Relaxed surfaces of Sr2Ag2BiAs (Pmmn)

Miller indices refer to the conventional cell with roughly a = 4.7 Å, b = 8.4 Å, c = 8.2 Å. A slab's termination, or an adsorbate's site, needn't be the most stable one. Unless it was free, the lattice is the bulk crystal's, which may come from another functional.

A (011) slab (8 Ag, 4 As, 4 Bi and 8 Sr atoms), relaxed in r2SCAN+rVV10:
24
Lattice="4.685 0 0 0 11.7599 0 0 0 25.4442" pbc="T T F"
As 1.171 6.911 8.083
Sr 3.514 4.729 8.234
Sr 1.171 10.15 8.256
Bi 1.171 2.117 8.458
Ag 3.514 7.871 8.708
Ag 3.514 0.599 8.777
Ag 1.171 4.109 10.574
Bi 3.514 10.037 10.698
Sr 1.171 7.347 11.19
Sr 3.514 1.827 11.552
As 3.514 4.974 11.668
Ag 1.171 11.087 11.874
Ag 3.514 6.758 13.57
As 1.171 1.111 13.776
Sr 1.171 4.258 13.892
Sr 3.514 10.498 14.254
Bi 1.171 7.808 14.746
Ag 3.514 1.976 14.87
Ag 1.171 5.486 16.667
Ag 1.171 9.974 16.736
Bi 3.514 3.968 16.986
Sr 1.171 1.356 17.21
Sr 3.514 7.695 17.188
As 3.514 10.934 17.361

A (011) slab (8 Ag, 4 As, 4 Bi and 8 Sr atoms), relaxed in r2SCAN+rVV10:
24
Lattice="4.685 0 0 0 11.7599 0 0 0 25.2026" pbc="T T F"
Bi 3.514 10.163 7.524
Ag 1.171 4.447 7.863
Sr 1.171 7.782 8.083
Sr 3.514 1.712 8.486
As 3.514 4.927 8.595
Ag 1.171 11.093 8.79
Ag 3.514 6.825 10.371
As 1.171 1.137 10.724
Sr 1.171 4.403 11.112
Sr 3.514 10.398 11.079
Bi 1.171 7.814 11.568
Ag 3.514 1.899 11.694
Ag 1.171 9.861 13.509
Bi 3.514 3.946 13.635
Sr 1.171 1.362 14.123
Sr 3.514 7.357 14.09
As 3.514 10.623 14.479
Ag 1.171 4.935 14.832
Ag 3.514 0.667 16.413
As 1.171 6.833 16.608
Sr 1.171 10.048 16.716
Sr 3.514 3.978 17.119
Ag 3.514 7.313 17.34
Bi 1.171 1.597 17.678

A (121) slab (16 Ag, 8 As, 8 Bi and 16 Sr atoms), relaxed in r2SCAN+rVV10:
48
Lattice="9.4173 0 0 4.6614 11.7314 0 0 0 25.2448" pbc="T T F"
Bi 10.585 7.534 7.457
Bi 5.908 0.755 7.975
Ag 3.3 1.479 8.076
As 5.819 7.71 8.055
Sr 8.088 9.838 8.083
Sr 13.034 9.963 8.109
Sr 5.656 4.41 8.345
Sr 10.748 4.21 8.43
Ag 8.169 2.234 8.593
Ag 8.16 6.679 8.608
Ag 3.513 6.71 8.735
As 0.986 0.87 8.775
Ag 10.671 10.801 10.359
Ag 5.757 10.599 10.477
Bi 8.21 4.599 10.578
As 3.477 4.795 10.724
Sr 10.647 7.302 11.026
Sr 5.77 7.309 11.122
Sr 3.415 1.415 11.243
Sr 8.359 1.221 11.451
Bi 8.263 9.795 11.569
As 12.861 9.772 11.551
Ag 5.712 3.93 11.706
Ag 10.687 3.824 11.803
Ag 3.391 7.908 13.442
Ag 8.366 7.802 13.538
Bi 5.816 1.937 13.676
As 1.218 1.959 13.693
Sr 5.72 10.511 13.793
Sr 10.663 10.317 14.002
Sr 8.309 4.422 14.123
Sr 3.432 4.43 14.219
As 10.602 6.936 14.521
Bi 5.868 7.132 14.667
Ag 8.322 1.132 14.768
Ag 3.407 0.93 14.886
Ag 10.566 5.021 16.51
As 13.093 10.861 16.47
Ag 5.919 5.052 16.637
Ag 5.91 9.498 16.651
Sr 3.331 7.522 16.815
Sr 8.423 7.322 16.899
Sr 1.045 1.768 17.136
Sr 5.991 1.893 17.162
As 8.26 4.021 17.19
Ag 10.779 10.252 17.169
Bi 8.171 10.977 17.27
Bi 3.494 4.197 17.788

A (111) slab (12 Ag, 6 As, 6 Bi and 12 Sr atoms), relaxed in r2SCAN+rVV10 with the first 14 atoms held:
36
Lattice="9.4173 0 0 2.3307 9.3849 0 0 0 26.3147" pbc="T T F"
Sr 3.437 8.536 11.288
Sr 8.311 8.474 11.363
Ag 10.498 6.035 11.583
Ag 6.033 5.975 11.709
Bi 3.53 5.427 12.849
As 8.283 5.416 12.872
Sr 1.107 2.943 13.11
Sr 5.98 2.922 13.205
As 8.221 0.449 13.442
Bi 3.556 0.438 13.465
Ag 3.385 9.275 14.606
Ag 8.336 9.215 14.731
Sr 5.98 6.714 15.027
Sr 10.524 6.776 14.951
Sr 8.348 0.581 8.145
Ag 3.382 7.37 8.385
Ag 4.454 0.088 8.761
Bi 6.005 6.856 8.84
As 10.429 7.164 9.236
Bi 5.897 2.362 9.522
Sr 3.259 4.505 9.568
Sr 8.412 4.69 9.607
As 1.009 2.222 9.832
Ag 3.363 1.567 10.874
Ag 8.209 1.647 11.146
Ag 8.295 4.218 15.169
Ag 3.724 4.297 15.441
As 6.077 3.643 16.482
Sr 8.092 1.175 16.708
Sr 3.828 1.36 16.747
Bi 1.189 3.503 16.792
As 8.406 8.085 17.079
Bi 3.413 8.394 17.475
Ag 2.632 5.777 17.554
Ag 6.035 7.88 17.929
Sr 8.156 5.284 18.17

A (120) slab (16 Ag, 8 As, 8 Bi and 16 Sr atoms), relaxed in r2SCAN+rVV10:
48
Lattice="8.1693 0 0 0 12.6236 0 0 0 26.4052" pbc="T T F"
Bi 3.342 3.032 7.264
Sr 2.137 6.265 7.83
Sr 1.626 12.343 7.758
As 0.72 9.349 7.904
Ag 0.728 2.735 8.032
Ag 3.215 9.564 8.442
Ag 4.722 1.261 9.004
Bi 4.92 7.481 9.112
Sr 6.08 4.242 9.249
Ag 7.695 7.465 9.234
Sr 6.389 10.615 9.315
As 7.348 1.18 9.366
Bi 3.417 11.964 10.647
Sr 2.086 2.657 10.817
As 0.688 5.727 10.825
Ag 3.308 5.943 10.895
Sr 1.773 8.898 11.03
Ag 0.588 12.167 10.959
Ag 7.632 3.944 12.29
Sr 6.146 0.867 12.373
Bi 4.788 4.091 12.434
Sr 6.279 7.202 12.388
Ag 4.889 10.331 12.41
As 7.48 10.426 12.538
As 0.689 2.198 13.867
Ag 3.28 2.293 13.995
Sr 1.89 5.422 14.018
Bi 3.381 8.533 13.972
Sr 2.023 11.756 14.032
Ag 0.537 8.679 14.116
Ag 7.581 0.456 15.446
Sr 6.396 3.726 15.375
Ag 4.861 6.681 15.51
As 7.481 6.896 15.58
Sr 6.083 9.967 15.588
Bi 4.752 0.66 15.758
As 0.821 11.443 17.039
Sr 1.78 2.009 17.09
Ag 0.475 5.159 17.172
Sr 2.089 8.381 17.156
Bi 3.25 5.143 17.294
Ag 3.447 11.362 17.401
Ag 4.955 3.06 17.963
Ag 7.441 9.889 18.373
As 7.45 3.274 18.501
Sr 6.543 0.281 18.647
Sr 6.032 6.358 18.576
Bi 4.828 9.591 19.141

A (110) slab (12 Ag, 6 As, 6 Bi and 12 Sr atoms), relaxed in r2SCAN+rVV10:
36
Lattice="8.1693 0 0 0 9.67 0 0 0 27.6953" pbc="T T F"
Bi 4.707 6.06 7.278
Ag 7.266 5.591 8.155
Ag 6.147 8.229 8.379
Sr 6.471 2.648 8.94
Sr 1.844 7.489 8.878
Ag 3.475 4.759 9.503
As 0.782 4.627 9.827
As 7.737 9.624 9.804
Sr 1.894 1.752 10.875
Sr 6.143 6.544 10.962
Bi 4.751 3.511 11.73
Bi 3.439 8.528 11.665
Ag 7.593 3.632 11.882
Ag 0.608 8.359 11.897
Sr 6.237 0.564 12.767
Sr 2.024 5.439 12.794
Ag 3.333 2.281 13.834
As 0.694 2.458 13.845
As 7.476 7.212 13.851
Ag 4.837 7.389 13.861
Sr 6.145 4.231 14.901
Sr 1.932 9.106 14.929
Ag 7.562 1.311 15.798
Ag 0.576 6.038 15.814
Bi 4.73 1.142 16.03
Bi 3.418 6.159 15.965
Sr 2.026 3.126 16.733
Sr 6.275 7.918 16.821
As 0.432 0.046 17.891
As 7.387 5.043 17.868
Ag 4.695 4.911 18.193
Sr 6.325 2.181 18.818
Sr 1.698 7.022 18.755
Ag 2.022 1.441 19.316
Ag 0.903 4.079 19.54
Bi 3.462 3.61 20.417
